Relaxed structures from a DFT study of one H2O molecule on free-standing monolayer h-BN with a four-atom hole (one N and its three neighbours) whose 6 rim atoms are replaced by O

They can include metastable forms, forms that only their symmetry keeps from distorting, and reference structures, such as a clean host or a free molecule. Many lattices were held, and may come from another functional. Learned potentials proposed many of the starting structures, and made any amorphous part.

A sheet (33 B, 2 H, 29 N and 7 O atoms), relaxed in r2SCAN+rVV10:
71
Lattice="14.9898 0 0 -7.4949 12.9816 0 0 0 14" pbc="T T F"
O -1.203 2.257 5.998
O 1.205 2.257 5.999
B 0.001 2.924 6.042
N 3.685 2.128 6.133
N 11.307 2.128 6.134
B 2.439 2.882 6.083
B 4.96 2.864 6.144
B 10.031 2.864 6.144
B 12.553 2.882 6.083
N -2.49 4.327 6.115
N 2.492 4.327 6.116
N 4.988 4.316 6.142
N 7.496 4.327 6.15
N 10.004 4.316 6.14
N 0.001 4.356 6.11
B 3.744 5.045 6.143
B 11.247 5.045 6.14
B -1.25 5.063 6.128
B 1.251 5.063 6.129
N 7.496 0.003 6.178
B 3.713 0.674 6.179
B 6.241 0.721 6.17
B 8.751 0.721 6.172
B 11.279 0.674 6.183
N 6.232 2.162 6.157
N 8.76 2.162 6.157
B 7.496 2.882 6.154
B 6.244 5.05 6.152
B 8.747 5.05 6.151
N -3.748 6.49 6.16
N -1.249 6.498 6.158
N 1.251 6.498 6.161
N 3.75 6.49 6.166
N 6.252 6.505 6.165
N 8.74 6.505 6.162
B -2.498 7.211 6.167
B 0.001 7.216 6.169
B 2.5 7.211 6.173
B 4.999 7.218 6.175
B 9.993 7.218 6.169
B 7.496 7.255 6.17
N -2.492 8.65 6.182
N 2.494 8.65 6.189
N -4.993 8.662 6.183
N 0.001 8.655 6.185
N 4.995 8.662 6.191
N 7.496 8.727 6.181
B -3.735 9.366 6.186
B -1.245 9.374 6.187
B 1.247 9.374 6.192
B 3.737 9.367 6.195
B 6.222 9.431 6.191
B 8.77 9.431 6.186
O -6.143 10.814 6.189
N -3.721 10.804 6.192
N -1.241 10.816 6.191
N 1.243 10.816 6.196
N 3.723 10.804 6.203
O 6.145 10.814 6.194
B -4.964 11.516 6.204
B -2.484 11.534 6.191
B 0.001 11.541 6.189
B 2.486 11.534 6.198
B 4.966 11.516 6.212
O -4.946 12.896 6.226
O 4.948 12.897 6.231
N -2.505 12.976 6.181
N 2.506 12.976 6.186
H 0.751 0.363 7.399
H 14.23 0.374 7.393
O -0.008 0.361 8.002
